Relaxed structures from a DFT study of randomly placed Si atoms on Nb sites in NbSi2 (P6222); 3.2 per 100 lattice sites, or 10% of the Nb sites

They can include metastable forms, forms that only their symmetry keeps from distorting, and reference structures, such as a clean host or a free molecule. Many lattices were held, and may come from another functional. Learned potentials proposed many of the starting structures, and made any amorphous part.

A periodic cell (57 Nb and 132 Si atoms), relaxed in PBEsol with the lattice free:
189
Lattice="-11.9137 4.1632 0.0413 2.4173 4.1325 -13.2058 -7.1071 -12.4362 -6.5886" pbc="T T T"
Nb -5.815 -6.206 -18.654
Nb -10.609 -6.143 -18.731
Si -12.942 -4.758 -18.658
Si -8.164 -4.781 -18.683
Si -15.417 -3.473 -18.677
Si -2.348 -2.753 -16.554
Nb -7.097 -8.32 -16.488
Si -4.682 -7.214 -16.496
Si -9.504 -6.966 -16.523
Si -7.155 -5.549 -16.513
Si -11.787 -5.436 -16.499
Si -4.686 -4.78 -16.488
Nb -14.184 -4.119 -16.458
Si -6.983 -2.762 -16.463
Si -11.799 -2.704 -16.489
Si -14.142 -1.366 -16.458
Si -4.703 -1.289 -16.47
Nb -11.901 0.035 -16.493
Nb -7.099 0.026 -16.463
Nb -9.396 -4.071 -16.447
Si -9.498 -1.301 -16.44
Si -3.555 -3.428 -14.41
Si -8.335 -8.973 -14.279
Si -10.712 -7.597 -14.311
Si -5.865 -7.646 -14.271
Nb -13.016 -6.152 -14.256
Nb -8.285 -6.24 -14.297
Nb -3.568 -6.196 -14.343
Si -10.694 -4.89 -14.321
Si -15.458 -4.787 -14.251
Si -5.881 -4.842 -14.274
Si -8.02 -3.603 -14.281
Si -12.974 -3.386 -14.256
Si -10.125 -2.386 -14.284
Nb -1.153 -2.047 -14.342
Si -10.671 0.687 -14.29
Si -5.82 0.672 -14.279
Si -1.074 0.679 -14.292
Nb -8.304 2.061 -14.261
Nb -3.502 2.071 -14.265
Si -10.72 3.497 -14.262
Si -5.948 3.503 -14.253
Si -8.217 4.829 -14.264
Nb -5.866 -2.078 -14.201
Si -3.486 -0.716 -14.25
Si -13.117 -0.615 -14.246
Si -8.25 -0.611 -14.236
Si -10.605 -8.952 -12.105
Si -5.858 -8.972 -12.104
Si -13.077 -7.618 -12.079
Si -8.358 -7.634 -12.094
Nb -10.691 -6.185 -12.07
Nb -5.925 -6.244 -12.063
Si -8.331 -4.876 -12.058
Si -3.522 -4.892 -12.072
Si -13.014 -4.753 -12.114
Si -6.189 -3.596 -12.056
Si -15.442 -3.441 -12.057
Si -10.804 -3.41 -12.061
Si -4.077 -2.39 -12.131
Nb -8.392 -2.118 -12.115
Si -10.766 -0.7 -12.102
Si -1.107 -0.659 -12.106
Si -5.97 -0.622 -12.099
Si -8.386 0.643 -12.054
Si -3.495 0.644 -12.078
Si -13.158 0.76 -12.078
Nb -10.678 2.073 -12.071
Nb -1.132 2.096 -12.096
Si -8.214 3.487 -12.086
Si -3.489 3.544 -12.088
Si 1.308 3.471 -12.094
Si -10.729 4.809 -12.064
Si -1.169 4.84 -12.105
Nb -8.249 6.227 -12.061
Nb -15.394 -6.198 -12.025
Nb -13.129 -2.01 -12.04
Nb -5.845 2.067 -12.041
Si -5.809 4.867 -12.029
Si -14.275 -4.632 -9.983
Si -7.086 -11.114 -9.881
Si -9.453 -9.616 -9.878
Nb -11.826 -8.326 -9.92
Nb -7.084 -8.276 -9.906
Si -9.486 -6.983 -9.883
Si -16.714 -5.492 -9.894
Si -7.132 -5.465 -9.873
Nb -9.589 -4.158 -9.858
Nb -4.771 -4.093 -9.912
Si -11.954 -2.753 -9.869
Si -7.198 -2.814 -9.866
Si -2.376 -2.717 -9.911
Si -4.675 -1.421 -9.89
Si -9.563 -1.321 -9.887
Nb -7.13 -0.046 -9.874
Nb -2.315 -0.017 -9.854
Nb -11.913 0.068 -9.861
Si -4.72 1.06 -9.883
Si -9.511 1.315 -9.859
Si 0.051 1.297 -9.9
Si -7.188 2.728 -9.904
Si -11.862 2.841 -9.864
Si -2.28 2.754 -9.875
Si -4.748 3.49 -9.874
Nb -9.44 4.149 -9.877
Si -7.043 5.501 -9.856
Si -9.458 6.891 -9.857
Si -14.166 -7.115 -9.817
Si -4.705 -6.938 -9.849
Si -11.878 -5.67 -9.765
Si -14.294 -1.256 -9.822
Nb -10.651 -10.341 -7.681
Nb -5.895 -10.323 -7.686
Si -13.06 -8.902 -7.723
Si -8.352 -8.921 -7.673
Si -10.615 -7.601 -7.678
Si -5.939 -7.542 -7.701
Nb -8.312 -6.187 -7.685
Nb -3.582 -6.13 -7.655
Si -5.998 -4.751 -7.694
Si -15.62 -4.602 -7.713
Si -8.309 -3.471 -7.663
Si -3.503 -3.435 -7.698
Si -13.224 -3.329 -7.743
Nb -10.755 -2.082 -7.666
Nb -5.953 -2.059 -7.691
Nb -1.15 -2.046 -7.686
Si -8.394 -0.66 -7.672
Si -3.596 -0.652 -7.668
Si -5.907 0.64 -7.665
Si -10.659 0.683 -7.658
Si -1.1 0.67 -7.686
Nb -8.301 2.087 -7.666
Nb -3.602 2.089 -7.725
Si -10.725 3.504 -7.666
Si -5.964 3.539 -7.681
Si -8.259 4.836 -7.653
Nb -10.691 6.237 -7.659
Si -15.461 -7.645 -7.625
Si -13.544 -5.895 -7.597
Si -10.735 -4.832 -7.618
Si -13.149 -0.588 -7.65
Si -5.888 -8.864 -5.49
Si -13.037 -7.507 -5.508
Nb -15.432 -6.125 -5.521
Nb -5.944 -6.15 -5.519
Si -8.259 -4.765 -5.469
Si -3.501 -4.752 -5.479
Si -10.743 -3.448 -5.455
Si -5.988 -3.443 -5.48
Nb -13.076 -2.033 -5.465
Nb -8.331 -2.048 -5.468
Nb -3.549 -2.043 -5.479
Si -5.888 -0.657 -5.478
Si -10.66 -0.639 -5.463
Si -1.114 -0.65 -5.494
Si -8.365 0.67 -5.474
Si -3.6 0.678 -5.501
Nb -10.684 2.1 -5.462
Nb -5.937 2.077 -5.505
Nb -1.163 2.079 -5.494
Si -8.252 3.5 -5.469
Si -10.75 4.824 -5.457
Si -8.228 -7.569 -5.444
Nb -10.663 -6.198 -5.427
Si -13.004 -4.756 -5.431
Si -15.516 -3.386 -5.444
Si -13.129 0.704 -5.445
Nb -4.739 -4.094 -3.284
Si -11.902 -2.773 -3.266
Si -7.12 -2.814 -3.274
Si -2.35 -2.793 -3.286
Si -14.281 -1.28 -3.266
Si -9.508 -1.307 -3.257
Si -4.74 -1.307 -3.277
Nb -11.886 0.03 -3.251
Nb -7.129 -0.001 -3.277
Nb -2.355 0.013 -3.292
Si -9.505 1.34 -3.266
Si -4.734 1.322 -3.298
Si -11.886 2.841 -3.261
Si -7.119 2.764 -3.295
Nb -9.49 4.163 -3.263
Si -3.595 -0.637 -1.088
Si -5.873 0.704 -1.107
Si -1.12 0.687 -1.079
Nb -8.3 2.111 -1.069
Si -10.749 3.51 -1.062
Nb -13.071 2.111 -1.044

A periodic cell (57 Nb and 132 Si atoms), relaxed in PBEsol with the lattice free:
189
Lattice="-2.4024 4.1118 13.2092 11.934 -4.1342 6.5975 7.1748 12.4017 -0.0269" pbc="T T T"
Si 1.118 0.646 1.09
Nb 3.543 2.051 1.098
Si 3.317 4.672 1.099
Si 5.974 8.903 1.114
Nb 8.376 10.341 1.077
Si 5.452 5.848 1.157
Si 9.578 7.025 3.213
Si 4.754 -1.302 3.267
Nb 2.358 0.025 3.287
Si -0.043 1.329 3.288
Si 4.751 1.34 3.284
Si 2.351 2.82 3.291
Si 7.171 2.857 3.289
Nb 4.763 4.198 3.265
Nb 9.545 4.239 3.302
Si 2.351 5.46 3.324
Si 7.151 5.653 3.261
Si 4.809 6.968 3.327
Nb 7.175 8.293 3.305
Si 4.788 9.604 3.317
Si 9.557 9.62 3.267
Si 7.16 11.088 3.292
Si 10.842 -0.604 5.334
Si 8.831 6.016 5.326
Si 5.883 -0.564 5.411
Si 3.604 0.661 5.479
Nb 1.183 2.057 5.492
Nb 5.927 2.106 5.458
Nb 10.729 2.108 5.542
Si 8.299 3.389 5.527
Si 3.531 3.486 5.492
Si 13.142 3.463 5.502
Si 10.968 4.745 5.45
Si 1.219 4.783 5.508
Si 5.983 4.829 5.511
Nb 3.554 6.201 5.5
Nb 13.184 6.252 5.491
Si 15.548 7.473 5.478
Si 5.921 7.62 5.529
Si 10.826 7.651 5.482
Si 3.646 8.909 5.506
Si 8.382 8.914 5.468
Si 13.231 8.955 5.451
Nb 5.96 10.338 5.508
Nb 10.754 10.306 5.466
Si 8.305 11.725 5.474
Si 6.018 13.053 5.492
Si 8.71 -2.399 5.613
Si 8.282 0.79 5.585
Si 12.922 10.466 7.39
Si 8.297 4.917 7.603
Nb 10.708 6.166 7.643
Si 10.759 11.767 7.631
Nb 10.626 -2.072 7.664
Si 13.089 -0.695 7.691
Si 8.335 -0.552 7.671
Si 10.711 0.59 7.669
Si 5.974 0.737 7.718
Nb 3.557 2.038 7.7
Nb 13.123 2.063 7.698
Si 5.969 3.439 7.678
Si 1.231 3.45 7.698
Si 15.514 3.488 7.698
Si 10.965 3.559 7.709
Si 3.52 4.774 7.698
Si 13.133 4.831 7.697
Nb 1.183 6.188 7.706
Nb 5.943 6.177 7.74
Nb 15.533 6.18 7.714
Si 8.303 7.508 7.655
Si 3.607 7.596 7.703
Si 13.193 7.606 7.731
Si 17.937 7.57 7.706
Si 10.617 8.843 7.682
Si 5.896 8.92 7.705
Nb 3.56 10.326 7.696
Nb 8.349 10.294 7.667
Si 6.01 11.731 7.693
Si 8.297 13.043 7.674
Nb 5.965 14.453 7.69
Si 8.83 2.352 7.774
Si 15.423 8.914 7.762
Nb 9.542 4.074 9.843
Si 12.012 10.974 9.84
Si 9.509 -1.338 9.919
Nb 11.901 -0.003 9.911
Si 4.761 1.291 9.907
Si 9.495 1.286 9.923
Si 7.17 2.709 9.877
Si 2.38 2.786 9.898
Si 11.946 2.79 9.911
Nb -0.009 4.105 9.896
Nb 4.777 4.1 9.898
Nb 14.328 4.13 9.905
Si 2.382 5.433 9.903
Si 7.165 5.421 9.908
Si 11.928 5.452 9.875
Si 4.76 6.941 9.915
Si 9.533 6.936 9.864
Si 14.321 6.926 9.918
Nb 2.347 8.249 9.913
Nb 7.152 8.243 9.887
Nb 11.927 8.253 9.891
Nb 16.701 8.266 9.905
Si 4.771 9.581 9.875
Si 9.539 9.559 9.89
Si 14.253 9.659 9.891
Si 7.172 11.058 9.869
Nb 9.577 12.348 9.857
Nb 4.782 12.385 9.891
Si 7.185 13.694 9.875
Nb 7.14 -0.005 9.968
Nb 5.989 10.327 12.044
Si 10.669 -0.68 12.105
Nb 10.734 2.043 12.085
Nb 5.947 2.057 12.109
Si -1.202 3.415 12.103
Si 3.524 3.458 12.091
Si 8.303 3.452 12.084
Si 13.072 3.463 12.098
Si 1.236 4.774 12.095
Si 6.012 4.779 12.096
Si 10.764 4.797 12.054
Nb 3.572 6.197 12.102
Nb 8.349 6.195 12.089
Nb 13.123 6.175 12.096
Si 1.118 7.553 12.096
Si 5.932 7.599 12.089
Si 10.69 7.585 12.096
Si 15.454 7.61 12.102
Si 8.403 8.914 12.086
Si 13.176 8.908 12.1
Si 3.649 8.956 12.107
Nb 10.744 10.313 12.089
Nb 15.513 10.326 12.109
Si 3.627 11.618 12.141
Si 8.329 11.722 12.075
Si 13.075 11.723 12.104
Si 6.048 13.033 12.081
Si 10.799 13.033 12.066
Nb 8.376 14.45 12.07
Si 8.377 0.653 12.153
Si 10.839 3.453 14.191
Si 8.38 -0.667 14.337
Si 10.684 0.633 14.288
Si 5.905 0.653 14.317
Nb 3.555 2.054 14.288
Nb 8.368 2.086 14.336
Si 1.203 3.451 14.298
Si 6.007 3.47 14.294
Si 3.494 4.774 14.287
Si 8.285 4.811 14.259
Si 13.067 4.797 14.301
Nb 5.967 6.225 14.294
Nb 10.701 6.173 14.306
Si 3.593 7.486 14.325
Si 8.381 7.628 14.298
Si 13.163 7.59 14.302
Si 10.706 8.913 14.287
Si 15.462 8.912 14.3
Si 5.914 8.977 14.267
Nb 8.379 10.338 14.28
Nb 13.132 10.321 14.306
Si 5.988 11.733 14.257
Si 10.807 11.741 14.278
Si 8.292 13.042 14.269
Si 9.568 3.943 16.155
Si 9.537 1.222 16.505
Si 11.945 2.757 16.521
Nb 4.757 4.169 16.458
Si 11.917 5.467 16.511
Si 14.311 6.93 16.513
Si 9.53 7.001 16.525
Nb 11.935 8.26 16.507
Si 9.586 9.609 16.469
Si 14.328 9.561 16.502
Si 16.713 11.044 16.496
Si 11.955 11.087 16.486
Nb 9.573 12.425 16.469
Nb 14.319 12.427 16.539
Si 11.983 13.849 16.47
Si 7.041 2.768 16.605
Si 7.144 5.48 16.551
Si 8.527 0.526 18.745
Nb 10.7 2.027 18.714
Si 10.654 4.765 18.663
Nb 13.138 6.141 18.74
Si 13.21 8.872 18.696
Nb 15.546 10.262 18.71

A periodic cell (57 Nb and 132 Si atoms), relaxed in PBEsol with the lattice free:
189
Lattice="-4.7677 -0.0248 13.1877 11.9192 -4.1384 6.6018 7.1732 12.4534 -0.0157" pbc="T T T"
Si 1.159 0.634 1.065
Si 3.528 4.793 1.07
Si 5.916 8.94 1.07
Nb 2.397 -0.027 3.248
Si 7.158 11.082 3.247
Si 4.758 -1.323 3.315
Nb 7.162 -0.001 3.302
Si 0.057 1.287 3.283
Si 4.781 1.313 3.28
Si 2.363 2.686 3.318
Si 7.157 2.837 3.289
Nb 4.753 4.118 3.284
Si 2.382 5.427 3.268
Si 7.149 5.463 3.3
Si 4.768 6.934 3.283
Si 9.581 6.867 3.277
Nb 7.17 8.258 3.263
Si 4.778 9.579 3.267
Si 9.555 9.598 3.309
Nb 9.542 4.16 3.351
Si 0.612 2.388 5.446
Si 13.164 8.984 5.446
Nb 5.972 10.363 5.437
Nb 8.339 -2.054 5.489
Si 1.16 -0.688 5.475
Si 10.675 -0.661 5.51
Si 5.901 -0.63 5.49
Si -1.243 0.592 5.493
Si 3.603 0.695 5.461
Si 8.4 0.683 5.51
Nb 5.985 2.077 5.474
Nb 10.737 2.083 5.531
Si 3.54 3.437 5.487
Si 8.285 3.499 5.516
Si 13.072 3.543 5.51
Si 6.003 4.803 5.496
Si 10.758 4.846 5.543
Si 1.242 4.871 5.461
Nb 3.551 6.186 5.488
Nb 8.328 6.262 5.518
Nb 13.111 6.255 5.528
Si 5.914 7.62 5.488
Si 10.669 7.682 5.504
Si 15.439 7.667 5.489
Si 3.638 8.95 5.468
Si 8.331 9.066 5.52
Nb 10.729 10.407 5.514
Si 1.268 0.805 7.554
Nb -1.147 2.049 7.629
Si 6.034 11.735 7.646
Nb 10.732 -2.079 7.703
Nb 5.994 -2.05 7.653
Si 8.401 -0.651 7.696
Si 13.17 -0.683 7.713
Si 3.854 -0.545 7.686
Si 5.987 0.711 7.69
Si 10.677 0.654 7.714
Nb 3.622 2.064 7.679
Nb 8.343 2.098 7.722
Nb 13.109 2.064 7.689
Si 1.301 3.416 7.658
Si 5.921 3.476 7.71
Si 10.786 3.488 7.713
Si 15.551 3.491 7.667
Si 3.607 4.757 7.712
Si 8.27 4.845 7.703
Si 13.089 4.821 7.697
Nb 1.207 6.204 7.671
Nb 5.923 6.217 7.714
Nb 15.501 6.241 7.684
Nb 10.754 6.268 7.749
Si 17.946 7.638 7.671
Si 3.623 7.655 7.651
Si 8.389 7.676 7.71
Si 13.167 7.704 7.677
Si 5.927 8.966 7.67
Si 15.488 8.99 7.666
Nb 3.576 10.372 7.658
Si 8.921 10.683 7.665
Si 10.907 8.982 7.797
Nb 2.41 -0.06 9.84
Si 0.06 1.268 9.836
Si 7.26 10.992 9.817
Si 7.111 -2.809 9.863
Si 4.8 -1.338 9.901
Si 9.485 -1.35 9.873
Nb -2.36 -0.059 9.869
Nb 11.896 -0.063 9.93
Nb 7.157 0.013 9.901
Si 4.788 1.31 9.904
Si 9.5 1.325 9.921
Si 2.451 2.749 9.872
Si 11.912 2.716 9.9
Si 7.094 2.814 9.936
Nb 0.046 4.087 9.869
Nb 9.487 4.119 9.899
Nb 14.309 4.11 9.887
Si 11.909 5.209 9.883
Si 2.314 5.495 9.892
Si 7.215 5.532 9.897
Si 9.452 6.925 9.896
Si 14.388 6.927 9.892
Si 4.754 7.2 9.854
Si 11.937 7.626 9.906
Nb 2.343 8.307 9.862
Nb 7.171 8.32 9.907
Nb 16.682 8.311 9.864
Si 9.594 9.639 9.878
Si 4.78 9.677 9.859
Si 4.794 4.763 9.956
Si 3.625 3.451 12.049
Nb 3.602 6.2 12.012
Nb 13.074 6.228 12.023
Si 13.061 9.006 12.039
Nb 3.585 -2.052 12.123
Nb 8.281 -2.07 12.082
Si 1.147 -0.673 12.066
Si 5.89 -0.639 12.095
Si 10.436 -0.551 12.088
Si -1.111 0.627 12.059
Si 3.625 0.657 12.071
Si 8.304 0.728 12.123
Nb 1.218 2.053 12.061
Nb 10.709 2.08 12.117
Si -1.231 3.437 12.061
Si 13.039 3.481 12.081
Si 1.264 4.776 12.086
Si 10.746 4.812 12.089
Si 1.116 7.607 12.081
Si 5.91 7.632 12.078
Si 15.418 7.646 12.076
Si 10.72 7.72 12.077
Si 3.612 8.949 12.056
Si 8.398 9.01 12.092
Nb 5.973 10.365 12.066
Si 3.543 11.751 12.062
Nb 5.943 2.101 12.157
Si 8.268 3.532 12.153
Nb 8.326 6.264 12.153
Si 5.935 4.906 12.259
Si 13.08 4.84 14.249
Nb 10.766 6.261 14.236
Si 3.648 7.555 14.246
Si 8.296 -3.507 14.276
Nb 5.984 -2.066 14.298
Si -1.118 -0.674 14.275
Si 8.397 -0.674 14.289
Si 3.635 -0.65 14.288
Si 1.166 0.652 14.274
Si 5.908 0.667 14.313
Si 10.708 0.659 14.295
Nb -1.174 2.045 14.259
Nb 3.577 2.055 14.293
Si 1.269 3.464 14.273
Si 10.781 3.536 14.304
Si 3.522 4.793 14.277
Nb 1.184 6.183 14.272
Si 6.52 6.545 14.254
Si 13.184 7.647 14.253
Si 8.624 7.775 14.278
Si 10.773 9.035 14.308
Si 5.936 9.059 14.294
Nb 3.592 10.304 14.259
Nb 8.384 10.397 14.29
Nb 8.385 2.102 14.362
Si 5.985 3.453 14.366
Si 8.525 4.837 14.459
Si 11.892 5.493 16.447
Nb 7.173 8.252 16.433
Si 7.151 -2.86 16.493
Si 9.556 -1.452 16.466
Si 4.777 -1.347 16.492
Nb 7.159 -0.054 16.494
Si 9.547 1.044 16.497
Si 4.766 1.295 16.504
Si 7.063 2.73 16.503
Si 11.986 2.775 16.495
Si 9.533 3.465 16.533
Si 7.136 5.494 16.476
Si 9.567 6.929 16.493
Si 14.295 6.966 16.462
Nb 11.947 8.301 16.49
Si 9.563 9.593 16.475
Nb 10.684 2.06 18.643
Si 10.659 4.832 18.634
Si 6.01 -3.505 18.694
Nb 8.362 -2.115 18.677
Si 8.375 0.6 18.716
Nb 13.087 6.205 18.662
